Relaxed structures: Fm-3m Al(110) on Pca21 CoAsS(100)

8 cells of Al(110) on 3 of CoAsS(100), with [001] along [01-1]; the film is strained by +4.5% and −1.4% in the plane and −0.7% along its normal. The learned potential PET-MAD placed the film on the substrate, for up to three pairs of terminations. DFT then relaxed up to 6 Å on each side of the interface, with the rest of the substrate held and the rest of the film rigid, and the same atoms of each slab alone.

The interface (Al72As48Co48S48), relaxed in r2SCAN+rVV10:
216
Lattice="5.5386 5.5501 0 -11.0771 5.5501 0 0 0 48" pbc="T T F"
S -10.373 6.213 7.32
S -4.835 6.213 7.32
S 0.704 6.213 7.32
As -3.515 3.378 7.392
As 2.024 3.378 7.392
As -3.515 8.928 7.392
Co -8.363 6.887 8.046
Co -2.824 6.887 8.046
Co 2.714 6.887 8.046
Co -5.491 4.252 8.119
Co 0.047 4.252 8.119
Co -5.491 9.802 8.119
As -0.653 2.051 8.549
S -7.638 4.829 8.485
S -2.099 4.829 8.485
S 3.44 4.829 8.485
As -6.191 7.601 8.549
As -0.653 7.601 8.549
As -3.439 2.073 10.08
S -4.875 4.83 10.099
S 0.664 4.83 10.099
As -8.978 7.623 10.08
As -3.439 7.623 10.08
S -4.875 10.38 10.099
Co -8.313 4.22 10.695
Co -2.775 4.22 10.695
Co 2.764 4.22 10.695
Co -0.002 1.324 10.761
Co -5.541 6.874 10.761
Co -0.002 6.874 10.761
As -6.205 3.483 11.378
As -0.666 3.483 11.378
S -7.633 6.264 11.363
S -2.095 6.264 11.363
S 3.444 6.264 11.363
As -6.205 9.033 11.378
S 0.666 0.723 12.831
As -3.42 3.498 12.821
As 2.119 3.498 12.821
S -4.873 6.274 12.831
S 0.666 6.274 12.831
As -3.42 9.048 12.821
Co -5.536 4.215 13.514
Co 0.003 4.215 13.514
Co -8.305 6.885 13.456
Co -2.766 6.885 13.456
Co 2.772 6.885 13.456
Co -5.536 9.765 13.514
As -0.65 2.052 14.149
S -7.642 4.827 14.139
S -2.103 4.827 14.139
S 3.435 4.827 14.139
As -6.189 7.603 14.149
As -0.65 7.603 14.149
As -3.42 2.052 15.593
S -4.873 4.827 15.603
S 0.666 4.827 15.603
As -8.958 7.603 15.593
As -3.42 7.603 15.593
S -4.873 10.377 15.603
Co -8.305 4.215 16.228
Co -2.766 4.215 16.228
Co 2.772 4.215 16.228
Co 0.003 1.335 16.286
Co -5.536 6.885 16.286
Co 0.003 6.885 16.286
As -6.189 3.498 16.921
As -0.65 3.498 16.921
S -7.642 6.274 16.911
S -2.103 6.274 16.911
S 3.435 6.274 16.911
As -6.189 9.048 16.921
S 0.666 0.723 18.375
As -3.42 3.498 18.365
As 2.119 3.498 18.365
S -4.873 6.274 18.375
S 0.666 6.274 18.375
As -3.42 9.048 18.365
Co -8.305 6.885 19
Co -2.766 6.885 19
Co 2.772 6.885 19
Co -5.536 4.215 19.058
Co 0.003 4.215 19.058
Co -5.536 9.765 19.058
As -0.65 2.052 19.693
S -7.642 4.827 19.683
S -2.103 4.827 19.683
S 3.435 4.827 19.683
As -6.189 7.603 19.693
As -0.65 7.603 19.693
As -3.42 2.052 21.137
S -4.873 4.827 21.147
S 0.666 4.827 21.147
As -8.958 7.603 21.137
As -3.42 7.603 21.137
S -4.873 10.377 21.147
Co 0.003 1.335 21.83
Co -8.305 4.215 21.772
Co -2.766 4.215 21.772
Co 2.772 4.215 21.772
Co -5.536 6.885 21.83
Co 0.003 6.885 21.83
As -6.189 3.498 22.465
As -0.65 3.498 22.465
S -7.642 6.274 22.455
S -2.103 6.274 22.455
S 3.435 6.274 22.455
As -6.189 9.048 22.465
S 0.668 0.729 23.919
As -3.417 3.491 23.905
As 2.121 3.502 23.917
S -4.872 6.279 23.915
S 0.662 6.275 23.93
As -3.422 9.045 23.899
Co -8.306 6.895 24.541
Co -2.771 6.886 24.542
Co 2.766 6.889 24.549
Co -5.525 4.219 24.586
Co 0.005 4.223 24.605
Co -5.53 9.775 24.607
As -0.658 2.067 25.215
S -7.633 4.826 25.181
S -2.101 4.811 25.223
S 3.444 4.832 25.23
As -6.197 7.622 25.217
As -0.657 7.616 25.23
As -3.47 2.041 26.739
S -4.843 4.829 26.689
S 0.693 4.843 26.732
As -8.991 7.621 26.736
As -3.461 7.625 26.69
S -4.851 10.39 26.721
Co -0.014 1.314 27.323
Co -8.312 4.218 27.258
Co 2.774 4.219 27.348
Co -5.544 6.838 27.322
Co -2.79 4.185 27.381
Co -0.034 6.853 27.393
S -7.607 6.169 27.861
S -2.108 6.202 27.87
As -6.265 3.452 28.027
S 3.504 6.227 27.989
As -0.618 3.397 28.069
As -6.216 8.961 28.052
Al -4.361 4.888 29.302
Al -2.663 2.753 29.509
Al 0.63 5.443 29.475
Al 0.181 0.53 29.577
Al 2.535 3.327 29.621
Al -3.422 9.472 29.578
Al -6.279 6.776 29.697
Al -1.46 7.265 29.792
Al 0.045 3.012 30.807
Al -5.989 9.27 30.842
Al 3.043 5.764 30.919
Al -6.628 4.305 30.984
Al -8.689 6.421 31.004
Al -3.909 7.165 31.025
Al -1.873 5.016 31.106
Al 0.871 7.795 31.097
Al -0.106 0.589 32.356
Al -2.22 2.606 32.39
Al 2.647 3.345 32.39
Al -4.298 4.723 32.39
Al 0.586 5.367 32.384
Al -6.327 6.815 32.439
Al -3.551 9.574 32.428
Al -1.508 7.464 32.513
Al 0.218 2.966 33.783
Al -6.694 4.395 33.822
Al -1.857 5.051 33.844
Al 3.013 5.741 33.794
Al -8.772 6.447 33.805
Al -3.933 7.156 33.834
Al 0.924 7.84 33.849
Al -6.001 9.256 33.761
Al -0.122 0.556 35.237
Al -2.198 2.638 35.237
Al 2.648 3.331 35.237
Al -4.275 4.719 35.237
Al 0.571 5.413 35.237
Al -6.352 6.8 35.237
Al -1.506 7.494 35.237
Al -3.583 9.575 35.237
Al 0.225 2.981 36.654
Al -6.698 4.368 36.654
Al -1.852 5.062 36.654
Al 2.994 5.756 36.654
Al -8.775 6.449 36.654
Al -3.929 7.143 36.654
Al 0.917 7.837 36.654
Al -6.006 9.225 36.654
Al -0.119 0.551 38.017
Al -2.196 2.632 38.017
Al 2.65 3.326 38.017
Al -4.273 4.713 38.017
Al 0.573 5.407 38.017
Al -6.35 6.795 38.017
Al -1.504 7.488 38.017
Al -3.581 9.57 38.017
Al 0.226 2.976 39.476
Al -6.697 4.364 39.476
Al -1.85 5.058 39.476
Al 2.996 5.751 39.476
Al -8.774 6.445 39.476
Al -3.927 7.139 39.476
Al 0.919 7.833 39.476
Al -6.004 9.22 39.476
Al -0.118 0.547 40.769
Al -2.195 2.628 40.769
Al 2.651 3.322 40.769
Al -4.272 4.709 40.769
Al 0.574 5.403 40.769
Al -6.349 6.791 40.769
Al -1.503 7.484 40.769
Al -3.58 9.566 40.769

The strained slab of Fm-3m Al(110) alone (Al72), relaxed in r2SCAN+rVV10:
72
Lattice="5.5386 5.5501 0 -11.0771 5.5501 0 0 0 25.6" pbc="T T F"
Al -0.125 0.592 7.15
Al -2.202 2.673 7.15
Al 2.644 3.367 7.15
Al -4.279 4.754 7.15
Al 0.567 5.448 7.15
Al -6.356 6.836 7.15
Al -1.51 7.529 7.15
Al -3.586 9.611 7.15
Al -4.625 2.326 8.479
Al 0.221 3.02 8.479
Al -6.702 4.407 8.479
Al -1.856 5.101 8.479
Al 2.991 5.795 8.479
Al -8.779 6.489 8.479
Al -3.932 7.182 8.48
Al -6.009 9.264 8.479
Al -0.125 0.591 9.945
Al -2.202 2.673 9.945
Al 2.645 3.366 9.945
Al -4.279 4.754 9.945
Al 0.568 5.448 9.945
Al -6.356 6.835 9.945
Al -1.509 7.529 9.945
Al -3.586 9.61 9.945
Al -4.625 2.326 11.35
Al 0.222 3.019 11.35
Al -6.701 4.407 11.35
Al -1.855 5.101 11.35
Al 2.991 5.795 11.35
Al -8.778 6.488 11.35
Al -3.932 7.182 11.35
Al -6.009 9.264 11.35
Al -0.125 0.591 12.797
Al -2.202 2.673 12.797
Al 2.645 3.366 12.797
Al -4.279 4.754 12.797
Al 0.568 5.448 12.797
Al -6.356 6.835 12.797
Al -1.509 7.529 12.797
Al -3.586 9.61 12.797
Al -4.625 2.322 14.213
Al 0.222 3.016 14.213
Al -6.701 4.403 14.213
Al -1.855 5.097 14.213
Al 2.991 5.791 14.213
Al -8.778 6.484 14.213
Al -3.932 7.178 14.213
Al -6.009 9.26 14.213
Al -0.122 0.586 15.576
Al -2.199 2.667 15.576
Al 2.647 3.361 15.576
Al -4.276 4.748 15.576
Al 0.57 5.442 15.576
Al -6.353 6.83 15.576
Al -1.507 7.523 15.576
Al -3.584 9.605 15.576
Al -4.623 2.318 17.035
Al 0.223 3.011 17.035
Al -6.7 4.399 17.035
Al -1.854 5.093 17.035
Al 2.993 5.787 17.035
Al -8.777 6.48 17.035
Al -3.931 7.174 17.035
Al -6.008 9.255 17.035
Al -0.121 0.582 18.328
Al -2.198 2.663 18.328
Al 2.648 3.357 18.328
Al -4.275 4.744 18.328
Al 0.571 5.438 18.328
Al -6.352 6.826 18.328
Al -1.506 7.519 18.328
Al -3.583 9.601 18.328
